Relaxed structures: P-3m1 ZrTe2(0001) on Pbcm TlF(001)

9 cells of ZrTe2(0001) on 4 of TlF(001), with [2-1-10] along [100]; the film is strained by +3.4% and +1.1% in the plane and −2.4% along its normal. The learned potential PET-MAD placed the film on the substrate, for up to three pairs of terminations. DFT then relaxed up to 6 Å on each side of the interface, with the rest of the substrate held and the rest of the film rigid, and the same atoms of each slab alone.

The interface (64 F, 36 Te, 64 Tl and 18 Zr atoms), relaxed in r2SCAN+rVV10:
182
Lattice="0 12.0918 0 -10.7111 -6.0459 0 0 0 44.8" pbc="T T F"
Tl -8.043 -1.524 6.811
Tl -5.361 1.529 6.799
Tl -0.005 1.529 6.799
Tl -8.043 4.522 6.811
Tl -2.687 4.522 6.811
Tl -5.361 7.575 6.799
Tl -0.005 7.575 6.799
Tl -2.687 10.568 6.811
F -7.785 -3.903 6.922
F -10.469 -2.132 6.924
F -5.113 -2.132 6.924
F -7.785 2.143 6.922
F -2.43 2.143 6.922
F -10.469 3.913 6.924
F -5.113 3.913 6.924
F -2.43 8.188 6.922
F -8.322 -2.134 9.316
F -5.64 2.135 9.309
F -0.284 2.135 9.309
F -8.322 3.912 9.316
F -2.966 3.912 9.316
F -5.64 8.181 9.309
F -0.284 8.181 9.309
F -2.966 9.958 9.316
Tl -5.441 -1.452 9.377
Tl -8.113 1.449 9.37
Tl -2.757 1.449 9.37
Tl -5.441 4.594 9.377
Tl -0.085 4.594 9.377
Tl -8.113 7.495 9.37
Tl -2.757 7.495 9.37
Tl -0.085 10.64 9.377
Tl -10.641 -4.609 11.928
F -7.696 -3.858 11.928
F -10.374 -2.188 11.928
F -5.018 -2.188 11.928
Tl -7.963 -1.437 11.928
Tl -2.608 -1.437 11.928
Tl -10.641 1.437 11.928
Tl -5.286 1.437 11.928
F -7.696 2.188 11.928
F -2.341 2.188 11.928
F -10.374 3.858 11.928
F -5.018 3.858 11.928
Tl -7.963 4.609 11.928
Tl -2.608 4.609 11.928
Tl -5.286 7.483 11.928
F -2.341 8.234 11.928
F -8.37 -2.188 14.45
Tl -5.425 -1.437 14.45
Tl -8.103 1.437 14.45
Tl -2.748 1.437 14.45
F -5.693 2.188 14.45
F -0.337 2.188 14.45
F -8.37 3.858 14.45
F -3.015 3.858 14.45
Tl -5.425 4.609 14.45
Tl -0.07 4.609 14.45
Tl -8.103 7.483 14.45
Tl -2.748 7.483 14.45
F -5.693 8.234 14.45
F -0.337 8.234 14.45
F -3.015 9.904 14.45
Tl -0.07 10.655 14.45
Tl -10.641 -4.609 16.972
F -7.696 -3.858 16.972
F -10.374 -2.188 16.972
F -5.018 -2.188 16.972
Tl -7.963 -1.437 16.972
Tl -2.608 -1.437 16.972
Tl -10.641 1.437 16.972
Tl -5.286 1.437 16.972
F -7.696 2.188 16.972
F -2.341 2.188 16.972
F -10.374 3.858 16.972
F -5.018 3.858 16.972
Tl -7.963 4.609 16.972
Tl -2.608 4.609 16.972
Tl -5.286 7.483 16.972
F -2.341 8.234 16.972
F -8.37 -2.188 19.494
Tl -5.425 -1.437 19.494
Tl -8.103 1.437 19.494
Tl -2.748 1.437 19.494
F -5.693 2.188 19.494
F -0.337 2.188 19.494
F -8.37 3.858 19.494
F -3.015 3.858 19.494
Tl -5.425 4.609 19.494
Tl -0.07 4.609 19.494
Tl -8.103 7.483 19.494
Tl -2.748 7.483 19.494
F -5.693 8.234 19.494
F -0.337 8.234 19.494
F -3.015 9.904 19.494
Tl -0.07 10.655 19.494
Tl -10.64 -4.625 22.031
F -10.358 -2.201 21.976
Tl -7.926 -1.456 22.018
Tl -10.626 1.447 21.999
F -7.685 2.197 22.004
Tl -7.94 4.627 22.045
Tl -2.623 4.606 22.047
F -2.344 8.215 22.042
F -7.723 -3.898 22.087
F -5.043 -2.175 22.069
Tl -2.611 -1.438 22.056
Tl -5.251 1.459 22.062
F -2.367 2.166 22.084
F -10.385 3.887 22.061
F -5.046 3.907 22.121
Tl -5.291 7.478 22.072
Tl -0.014 4.608 24.411
F -0.263 8.213 24.435
F -8.335 -2.159 24.467
Tl -8.097 1.476 24.451
F -5.665 2.142 24.5
F -0.266 2.225 24.455
F -8.319 3.861 24.472
F -2.941 3.893 24.488
Tl -2.662 7.538 24.527
F -5.674 8.186 24.507
F -2.979 9.906 24.474
Tl -8.109 -4.545 24.604
Tl -5.429 -1.525 24.571
Tl -2.662 1.515 24.605
Tl -0.012 10.594 24.562
Tl -5.369 4.511 24.661
Te -0.414 0.9 27.828
Te -3.995 2.912 27.845
Te -7.567 4.926 27.83
Te -0.421 8.942 27.842
Te -7.551 -3.123 27.852
Te -3.975 -1.12 27.855
Te -7.549 0.884 27.875
Te -0.432 4.928 27.874
Te -4.013 6.935 27.855
Zr -9.925 -3.141 29.576
Zr -6.343 -1.125 29.603
Zr -9.927 0.896 29.593
Zr -2.778 0.894 29.582
Zr -6.361 2.917 29.576
Zr -9.931 4.926 29.566
Zr -2.802 4.923 29.589
Zr -6.372 6.934 29.58
Zr -2.789 8.948 29.578
Te -8.723 -1.129 31.312
Te -5.146 0.902 31.312
Te -8.728 2.915 31.307
Te -1.584 2.907 31.309
Te -5.164 4.923 31.316
Te -8.735 6.933 31.309
Te -1.587 6.938 31.312
Te -5.151 8.944 31.316
Te -1.581 10.967 31.305
Te -7.527 -3.136 34.531
Te -3.957 -1.121 34.531
Te -7.527 0.894 34.531
Te -0.387 0.894 34.531
Te -3.957 2.909 34.531
Te -7.527 4.925 34.531
Te -0.387 4.925 34.531
Te -3.957 6.94 34.531
Te -0.387 8.955 34.531
Zr -9.891 -3.149 36.252
Zr -6.321 -1.134 36.252
Zr -9.891 0.881 36.252
Zr -2.75 0.881 36.252
Zr -6.321 2.897 36.252
Zr -9.891 4.912 36.252
Zr -2.75 4.912 36.252
Zr -6.321 6.927 36.252
Zr -2.75 8.943 36.252
Te -8.691 -1.124 37.978
Te -5.121 0.891 37.978
Te -8.691 2.907 37.978
Te -1.55 2.906 37.978
Te -5.121 4.922 37.978
Te -8.691 6.937 37.978
Te -1.55 6.937 37.978
Te -5.121 8.952 37.978
Te -1.55 10.968 37.978

The strained slab of P-3m1 ZrTe2(0001) alone (36 Te and 18 Zr atoms), relaxed in r2SCAN+rVV10:
54
Lattice="0 12.0918 0 -10.7111 -6.0459 0 0 0 24" pbc="T T F"
Te -7.569 -3.133 6.935
Te -3.998 -1.118 6.935
Te -7.569 0.898 6.935
Te -0.428 0.898 6.935
Te -3.998 2.913 6.935
Te -7.569 4.928 6.935
Te -0.428 4.928 6.935
Te -3.998 6.944 6.935
Te -0.428 8.959 6.935
Zr -9.936 -3.135 8.666
Zr -6.365 -1.12 8.666
Zr -9.936 0.895 8.666
Zr -2.795 0.895 8.666
Zr -6.365 2.911 8.666
Zr -9.936 4.926 8.666
Zr -2.795 4.926 8.666
Zr -6.365 6.941 8.666
Zr -2.795 8.957 8.666
Te -8.733 -1.12 10.396
Te -5.163 0.895 10.396
Te -8.733 2.911 10.396
Te -1.593 2.911 10.396
Te -5.163 4.926 10.396
Te -8.733 6.941 10.396
Te -1.593 6.941 10.396
Te -5.163 8.957 10.396
Te -1.593 10.972 10.396
Te -7.52 -3.143 13.609
Te -3.949 -1.128 13.609
Te -7.52 0.888 13.609
Te -0.379 0.888 13.609
Te -3.949 2.903 13.609
Te -7.52 4.918 13.609
Te -0.379 4.918 13.609
Te -3.949 6.934 13.609
Te -0.379 8.949 13.609
Zr -9.883 -3.156 15.33
Zr -6.313 -1.14 15.33
Zr -9.883 0.875 15.33
Zr -2.743 0.875 15.33
Zr -6.313 2.89 15.33
Zr -9.883 4.905 15.33
Zr -2.743 4.905 15.33
Zr -6.313 6.921 15.33
Zr -2.743 8.936 15.33
Te -8.683 -1.131 17.056
Te -5.113 0.885 17.056
Te -8.683 2.9 17.056
Te -1.542 2.9 17.056
Te -5.113 4.915 17.056
Te -8.683 6.931 17.056
Te -1.542 6.931 17.056
Te -5.113 8.946 17.056
Te -1.542 10.961 17.056
